Relaxed surfaces of Ta3V3C (Fd-3m)

Miller indices refer to the conventional cell with roughly a = 11.7 Å. A slab's termination, or an adsorbate's site, needn't be the most stable one. Unless it was free, the lattice is the bulk crystal's, which may come from another functional.

A (111) slab with H added as an adsorbate (C8HTa24V24), relaxed in RPBE with the first 38 atoms held:
57
Lattice="8.3399 0 0 -4.17 7.2226 0 0 0 26.9506" pbc="T T F"
Ta 0.582 2.743 6.434
Ta 3.588 2.743 6.434
Ta 2.085 5.347 6.434
C 2.085 1.154 6.534
V 6.255 1.204 6.516
C -0.043 4.84 6.534
C 4.213 4.84 6.534
Ta -2.085 4.212 7.125
Ta -3.65 6.922 7.125
Ta -0.52 6.922 7.125
V -0.749 1.975 8.585
V 4.919 1.975 8.585
V 2.085 6.883 8.585
Ta 2.085 1.753 8.849
Ta 0.476 4.54 8.849
Ta 3.694 4.54 8.849
V -2.085 6.019 9.243
V 0 0 10.04
V 4.17 0 10.04
V -2.085 3.611 10.04
C 2.085 3.611 10.04
V 6.255 1.204 10.838
Ta 0.509 2.701 11.307
Ta 3.661 2.701 11.307
Ta 2.085 5.431 11.307
V 2.085 0.351 11.441
V -0.739 5.242 11.441
V 4.909 5.242 11.441
Ta 4.679 0.294 13.01
Ta 7.831 0.294 13.01
Ta 6.255 3.024 13.01
C 0 2.408 13.445
C 4.17 2.408 13.445
V -2.085 6.019 13.445
C 2.085 6.019 13.445
Ta 2.085 1.791 13.881
Ta 0.509 4.521 13.881
Ta 3.661 4.521 13.881
V -2.091 4.466 15.478
V -3.432 6.79 15.478
V -0.739 6.796 15.483
Ta -0.506 2.115 15.558
Ta 4.664 2.126 15.57
Ta 2.089 6.588 15.57
V 2.075 3.606 16.06
C 6.243 1.197 16.849
V 2.079 1.201 16.877
V -0.006 4.812 16.877
V 4.156 4.807 16.857
V -2.124 5.996 17.785
Ta 4.614 0.257 17.907
Ta 7.852 0.286 17.927
Ta 6.258 3.045 17.927
V 0.788 2.863 18.267
V 3.435 2.882 18.301
V 2.128 5.146 18.301
H -0.751 1.974 19.075

A (111) slab with OH added as an adsorbate (C8HOTa24V24), relaxed in RPBE with the first 38 atoms held:
58
Lattice="8.3399 0 0 -4.17 7.2226 0 0 0 26.9506" pbc="T T F"
Ta 0.582 2.743 6.434
Ta 3.588 2.743 6.434
Ta 2.085 5.347 6.434
C 2.085 1.154 6.534
V 6.255 1.204 6.516
C -0.043 4.84 6.534
C 4.213 4.84 6.534
Ta -2.085 4.212 7.125
Ta -3.65 6.922 7.125
Ta -0.52 6.922 7.125
V -0.749 1.975 8.585
V 4.919 1.975 8.585
V 2.085 6.883 8.585
Ta 2.085 1.753 8.849
Ta 0.476 4.54 8.849
Ta 3.694 4.54 8.849
V -2.085 6.019 9.243
V 0 0 10.04
V 4.17 0 10.04
V -2.085 3.611 10.04
C 2.085 3.611 10.04
V 6.255 1.204 10.838
Ta 0.509 2.701 11.307
Ta 3.661 2.701 11.307
Ta 2.085 5.431 11.307
V 2.085 0.351 11.441
V -0.739 5.242 11.441
V 4.909 5.242 11.441
Ta 4.679 0.294 13.01
Ta 7.831 0.294 13.01
Ta 6.255 3.024 13.01
C 0 2.408 13.445
C 4.17 2.408 13.445
V -2.085 6.019 13.445
C 2.085 6.019 13.445
Ta 2.085 1.791 13.881
Ta 0.509 4.521 13.881
Ta 3.661 4.521 13.881
V -2.085 4.468 15.478
V -3.428 6.794 15.478
V -0.742 6.794 15.478
Ta -0.498 2.12 15.57
Ta 4.668 2.12 15.57
Ta 2.085 6.594 15.57
V 2.085 3.611 16.067
C 6.255 1.204 16.821
V 2.085 1.205 16.873
V 0.001 4.815 16.873
V 4.169 4.815 16.873
V -2.085 6.019 17.798
Ta 4.673 0.291 17.935
Ta 7.836 0.291 17.935
Ta 6.255 3.03 17.935
V 0.727 2.827 18.294
V 3.444 2.827 18.294
V 2.085 5.179 18.295
O 2.085 3.611 19.661
H 2.085 3.611 20.633

A (111) slab with OH added as an adsorbate (C8HOTa24V24), relaxed in RPBE with the first 38 atoms held:
58
Lattice="8.3399 0 0 -4.17 7.2226 0 0 0 26.9506" pbc="T T F"
Ta 0.582 2.743 6.434
Ta 3.588 2.743 6.434
Ta 2.085 5.347 6.434
C 2.085 1.154 6.534
V 6.255 1.204 6.516
C -0.043 4.84 6.534
C 4.213 4.84 6.534
Ta -2.085 4.212 7.125
Ta -3.65 6.922 7.125
Ta -0.52 6.922 7.125
V -0.749 1.975 8.585
V 4.919 1.975 8.585
V 2.085 6.883 8.585
Ta 2.085 1.753 8.849
Ta 0.476 4.54 8.849
Ta 3.694 4.54 8.849
V -2.085 6.019 9.243
V 0 0 10.04
V 4.17 0 10.04
V -2.085 3.611 10.04
C 2.085 3.611 10.04
V 6.255 1.204 10.838
Ta 0.509 2.701 11.307
Ta 3.661 2.701 11.307
Ta 2.085 5.431 11.307
V 2.085 0.351 11.441
V -0.739 5.242 11.441
V 4.909 5.242 11.441
Ta 4.679 0.294 13.01
Ta 7.831 0.294 13.01
Ta 6.255 3.024 13.01
C 0 2.408 13.445
C 4.17 2.408 13.445
V -2.085 6.019 13.445
C 2.085 6.019 13.445
Ta 2.085 1.791 13.881
Ta 0.509 4.521 13.881
Ta 3.661 4.521 13.881
V -2.076 4.466 15.476
V -3.425 6.792 15.469
V -0.736 6.788 15.476
Ta -0.494 2.12 15.57
Ta 4.666 2.121 15.57
Ta 2.087 6.59 15.57
V 2.082 3.613 16.058
V 2.087 1.204 16.869
C 6.266 1.198 16.854
V 0.014 4.807 16.853
V 4.171 4.813 16.869
V -2.039 5.992 17.765
Ta 7.922 0.241 17.9
Ta 4.664 0.297 17.947
Ta 6.246 3.036 17.946
V 0.695 2.886 18.287
V 3.318 2.901 18.286
V 2.016 5.178 18.288
O 4.834 2.025 19.406
H 4.991 1.935 20.359
